Relaxed structures from a DFT study of cyclo[CH(O)CH2CH2CHCHCH] adsorbed on Ru(10-11)

They can include metastable forms and reference structures, such as a clean host or a free molecule. Learned potentials proposed many of the starting structures, and made any amorphous part.

A slab (C6H8ORu56), relaxed in rev-vdW-DF2 with the first 28 atoms held:
71
Lattice="9.7555 0 0 -4.8777 9.4871 0 0 0 25" pbc="T T F"
Ru 3.493 0 6
Ru 8.371 1.355 6
Ru 3.493 2.711 6
Ru -1.385 4.066 6
Ru 3.493 5.421 6
Ru -1.385 6.777 6
Ru 3.493 8.132 6
Ru 0.866 0 6.343
Ru 5.743 1.355 6.343
Ru 0.866 2.711 6.343
Ru 5.744 4.066 6.343
Ru 0.866 5.421 6.343
Ru 5.744 6.777 6.343
Ru 0.866 8.132 6.343
Ru 7.241 0 8.058
Ru 2.363 1.355 8.058
Ru 7.241 2.711 8.058
Ru 2.363 4.066 8.058
Ru -2.515 5.421 8.058
Ru 2.363 6.777 8.058
Ru -2.515 8.132 8.058
Ru 4.614 0 8.401
Ru -0.264 1.355 8.401
Ru 4.614 2.711 8.401
Ru -0.264 4.066 8.401
Ru 4.614 5.421 8.401
Ru -0.264 6.777 8.401
Ru 4.614 8.132 8.401
Ru 1.223 0.003 10.139
Ru 6.101 1.375 10.143
Ru 6.099 4.072 10.124
Ru 1.211 2.724 10.171
Ru 1.226 5.428 10.154
Ru 6.096 6.777 10.153
Ru 1.215 8.138 10.15
Ru 8.373 0.02 10.491
Ru 3.452 1.362 10.479
Ru -1.386 2.714 10.492
Ru 3.469 4.064 10.496
Ru -1.403 5.431 10.486
Ru 3.46 6.772 10.485
Ru -1.408 8.149 10.497
Ru 5.002 0.01 12.143
Ru 5.049 2.732 12.143
Ru 5.064 5.409 12.147
Ru 0.136 6.802 12.142
Ru 4.986 8.106 12.136
Ru 0.093 1.375 12.199
Ru 0.114 4.088 12.152
Ru 7.188 1.331 12.411
Ru 2.371 5.456 12.429
Ru -2.537 6.807 12.425
Ru 2.34 8.143 12.42
Ru -2.519 9.452 12.429
Ru 2.443 2.741 12.503
Ru 7.237 4.061 12.552
O -0.945 3.969 13.92
C -0.051 1.647 14.328
C 1.407 1.556 14.337
H 1.832 0.533 14.491
H 9.211 0.743 14.709
C 2.26 2.67 14.654
H 1.568 4.757 14.693
C -0.662 2.934 14.894
H 3.272 2.395 14.97
H 8.124 2.685 15.362
C 1.655 3.873 15.366
C 0.27 3.558 15.94
H 2.337 4.188 16.173
H -0.199 4.468 16.343
H 0.371 2.836 16.77

A slab (C6H8ORu56), relaxed in rev-vdW-DF2 with the first 28 atoms held:
71
Lattice="9.7555 0 0 -4.8777 9.4871 0 0 0 25" pbc="T T F"
Ru 3.493 0 6
Ru 8.371 1.355 6
Ru 3.493 2.711 6
Ru -1.385 4.066 6
Ru 3.493 5.421 6
Ru -1.385 6.777 6
Ru 3.493 8.132 6
Ru 0.866 0 6.343
Ru 5.743 1.355 6.343
Ru 0.866 2.711 6.343
Ru 5.744 4.066 6.343
Ru 0.866 5.421 6.343
Ru 5.744 6.777 6.343
Ru 0.866 8.132 6.343
Ru 7.241 0 8.058
Ru 2.363 1.355 8.058
Ru 7.241 2.711 8.058
Ru 2.363 4.066 8.058
Ru -2.515 5.421 8.058
Ru 2.363 6.777 8.058
Ru -2.515 8.132 8.058
Ru 4.614 0 8.401
Ru -0.264 1.355 8.401
Ru 4.614 2.711 8.401
Ru -0.264 4.066 8.401
Ru 4.614 5.421 8.401
Ru -0.264 6.777 8.401
Ru 4.614 8.132 8.401
Ru 6.091 1.353 10.143
Ru 1.206 2.719 10.149
Ru 6.095 4.063 10.146
Ru 1.227 5.437 10.143
Ru 1.215 8.135 10.122
Ru 1.237 0.002 10.161
Ru 6.107 6.798 10.158
Ru 3.466 1.359 10.491
Ru 8.341 2.725 10.491
Ru 3.493 4.088 10.498
Ru -1.406 5.421 10.474
Ru 3.499 6.793 10.511
Ru -1.394 8.136 10.485
Ru 3.485 9.481 10.487
Ru 0.142 1.389 12.131
Ru 4.996 2.68 12.148
Ru 0.137 4.077 12.139
Ru 0.108 6.777 12.132
Ru 0.159 9.475 12.142
Ru 5.035 5.432 12.154
Ru 5.021 8.164 12.197
Ru 2.398 0.056 12.44
Ru 7.213 1.357 12.411
Ru 2.342 2.718 12.418
Ru 7.253 4.005 12.426
Ru 2.345 5.417 12.428
Ru -2.477 6.733 12.458
Ru 2.344 8.126 12.532
O 6.088 5.814 13.927
H 3.17 5.354 14.191
C 5.178 8.077 14.353
C 3.779 8.469 14.407
H 8.461 0.042 14.595
C 2.706 7.537 14.61
H -3.901 8.883 14.681
C 5.568 6.72 14.943
C 3.063 6.126 15.027
H 1.81 7.945 15.09
H -3.336 6.868 15.631
H 2.276 5.707 15.671
C 4.429 6.066 15.727
H 4.705 5.024 15.956
H 4.346 6.606 16.687

A slab (C6H8ORu56), relaxed in rev-vdW-DF2 with the first 28 atoms held:
71
Lattice="9.7555 0 0 -4.8777 9.4871 0 0 0 25" pbc="T T F"
Ru 3.493 0 6
Ru 8.371 1.355 6
Ru 3.493 2.711 6
Ru -1.385 4.066 6
Ru 3.493 5.421 6
Ru -1.385 6.777 6
Ru 3.493 8.132 6
Ru 0.866 0 6.343
Ru 5.743 1.355 6.343
Ru 0.866 2.711 6.343
Ru 5.744 4.066 6.343
Ru 0.866 5.421 6.343
Ru 5.744 6.777 6.343
Ru 0.866 8.132 6.343
Ru 7.241 0 8.058
Ru 2.363 1.355 8.058
Ru 7.241 2.711 8.058
Ru 2.363 4.066 8.058
Ru -2.515 5.421 8.058
Ru 2.363 6.777 8.058
Ru -2.515 8.132 8.058
Ru 4.614 0 8.401
Ru -0.264 1.355 8.401
Ru 4.614 2.711 8.401
Ru -0.264 4.066 8.401
Ru 4.614 5.421 8.401
Ru -0.264 6.777 8.401
Ru 4.614 8.132 8.401
Ru 1.223 0 10.149
Ru 6.102 1.365 10.149
Ru 6.101 4.085 10.119
Ru 6.118 6.771 10.147
Ru 1.226 8.135 10.144
Ru 1.217 2.728 10.154
Ru 1.208 5.428 10.18
Ru 8.354 0.005 10.476
Ru 3.461 1.361 10.485
Ru 8.344 2.727 10.494
Ru 3.466 4.068 10.474
Ru -1.411 5.422 10.502
Ru 3.48 6.783 10.478
Ru -1.404 8.141 10.478
Ru 5.008 0.022 12.121
Ru 0.138 1.351 12.13
Ru 5.036 2.716 12.135
Ru 5.021 5.413 12.129
Ru 4.994 8.149 12.141
Ru 0.134 4.069 12.205
Ru 0.157 6.799 12.193
Ru 2.345 0.032 12.423
Ru 7.223 1.327 12.419
Ru 2.364 2.722 12.422
Ru 2.399 5.421 12.436
Ru 2.366 8.154 12.417
Ru 7.2 4.024 12.514
Ru -2.549 6.787 12.618
O -1.036 4.158 13.922
C -0.994 6.623 14.188
H 0.025 7.141 14.162
C -2.072 7.537 14.53
C -3.343 6.909 14.719
H -1.89 8.618 14.659
H 5.879 4.79 14.798
C -0.944 5.25 14.856
H 5.551 7.572 14.859
H 0.048 5.132 15.333
C 6.34 5.568 15.436
C -2.036 5.113 15.918
H -2.066 4.069 16.264
H 5.663 5.67 16.304
H -1.73 5.737 16.775

A slab (C6H8ORu56), relaxed in rev-vdW-DF2 with the first 28 atoms held:
71
Lattice="9.7555 0 0 -4.8777 9.4871 0 0 0 25" pbc="T T F"
Ru 3.493 0 6
Ru 8.371 1.355 6
Ru 3.493 2.711 6
Ru -1.385 4.066 6
Ru 3.493 5.421 6
Ru -1.385 6.777 6
Ru 3.493 8.132 6
Ru 0.866 0 6.343
Ru 5.743 1.355 6.343
Ru 0.866 2.711 6.343
Ru 5.744 4.066 6.343
Ru 0.866 5.421 6.343
Ru 5.744 6.777 6.343
Ru 0.866 8.132 6.343
Ru 7.241 0 8.058
Ru 2.363 1.355 8.058
Ru 7.241 2.711 8.058
Ru 2.363 4.066 8.058
Ru -2.515 5.421 8.058
Ru 2.363 6.777 8.058
Ru -2.515 8.132 8.058
Ru 4.614 0 8.401
Ru -0.264 1.355 8.401
Ru 4.614 2.711 8.401
Ru -0.264 4.066 8.401
Ru 4.614 5.421 8.401
Ru -0.264 6.777 8.401
Ru 4.614 8.132 8.401
Ru 1.216 0.002 10.145
Ru 6.096 4.078 10.139
Ru 1.238 5.433 10.145
Ru 6.1 6.786 10.143
Ru 1.215 8.149 10.146
Ru 6.088 1.361 10.153
Ru 1.217 2.712 10.152
Ru 8.34 -0.001 10.496
Ru 3.474 1.369 10.506
Ru -1.387 2.728 10.496
Ru 3.472 4.068 10.476
Ru -1.359 5.422 10.494
Ru 3.456 6.8 10.498
Ru -1.388 8.137 10.488
Ru 0.115 1.325 12.145
Ru 5.014 2.733 12.145
Ru 5.009 5.424 12.129
Ru 5.002 0.043 12.164
Ru 0.135 4.081 12.18
Ru 0.097 6.775 12.157
Ru 5.013 8.137 12.153
Ru 7.225 1.402 12.416
Ru 2.367 2.653 12.43
Ru 7.205 4.078 12.412
Ru 2.399 5.375 12.444
Ru -2.555 6.776 12.414
Ru -2.55 9.478 12.418
Ru 2.403 8.174 12.521
O 1.203 4.549 13.933
C 0.044 6.725 14.303
C 0.85 7.932 14.366
H 0.304 8.89 14.451
H 3.419 6.066 14.639
H -1.007 6.891 14.595
C 2.244 7.919 14.689
C 0.627 5.453 14.924
H 2.651 8.872 15.046
H -0.19 4.881 15.397
C 2.814 6.666 15.35
C 1.712 5.786 15.947
H 3.527 6.968 16.135
H 2.137 4.851 16.345
H 1.225 6.314 16.785

A slab (C6H8ORu56), relaxed in rev-vdW-DF2 with the first 28 atoms held:
71
Lattice="9.7555 0 0 -4.8777 9.4871 0 0 0 25" pbc="T T F"
Ru 3.493 0 6
Ru 8.371 1.355 6
Ru 3.493 2.711 6
Ru -1.385 4.066 6
Ru 3.493 5.421 6
Ru -1.385 6.777 6
Ru 3.493 8.132 6
Ru 0.866 0 6.343
Ru 5.743 1.355 6.343
Ru 0.866 2.711 6.343
Ru 5.744 4.066 6.343
Ru 0.866 5.421 6.343
Ru 5.744 6.777 6.343
Ru 0.866 8.132 6.343
Ru 7.241 0 8.058
Ru 2.363 1.355 8.058
Ru 7.241 2.711 8.058
Ru 2.363 4.066 8.058
Ru -2.515 5.421 8.058
Ru 2.363 6.777 8.058
Ru -2.515 8.132 8.058
Ru 4.614 0 8.401
Ru -0.264 1.355 8.401
Ru 4.614 2.711 8.401
Ru -0.264 4.066 8.401
Ru 4.614 5.421 8.401
Ru -0.264 6.777 8.401
Ru 4.614 8.132 8.401
Ru 1.222 0.011 10.148
Ru 1.232 2.721 10.125
Ru 1.23 5.429 10.144
Ru 6.104 6.778 10.129
Ru 6.116 1.357 10.173
Ru 6.11 4.081 10.173
Ru 1.223 8.137 10.156
Ru 8.358 0.004 10.487
Ru 3.492 1.362 10.484
Ru 8.353 2.716 10.475
Ru 3.49 4.076 10.48
Ru -1.394 5.429 10.473
Ru 3.488 6.77 10.505
Ru -1.407 8.13 10.479
Ru 0.15 1.354 12.134
Ru 0.157 4.075 12.133
Ru 0.131 6.779 12.149
Ru 5.006 8.152 12.146
Ru 0.134 9.471 12.135
Ru 5.003 2.685 12.177
Ru 4.994 5.401 12.233
Ru 2.318 2.701 12.439
Ru -2.539 6.776 12.399
Ru 2.341 8.161 12.428
Ru -2.533 9.468 12.417
Ru 7.28 1.343 12.506
Ru 7.314 4.074 12.468
Ru 2.348 5.475 12.468
C 3.869 3.304 14.002
O 7.391 2.765 14.101
C 4.024 4.779 14.108
C 4.984 2.448 14.327
H 2.845 2.87 14.321
H 2.991 5.259 14.307
H 4.724 1.421 14.61
H 6.9 5.007 14.723
C 6.251 2.968 14.98
C 6.213 4.461 15.401
C 4.849 5.161 15.35
H 4.997 6.251 15.396
H 6.458 2.34 15.867
H 4.254 4.878 16.242
H 6.643 4.566 16.41
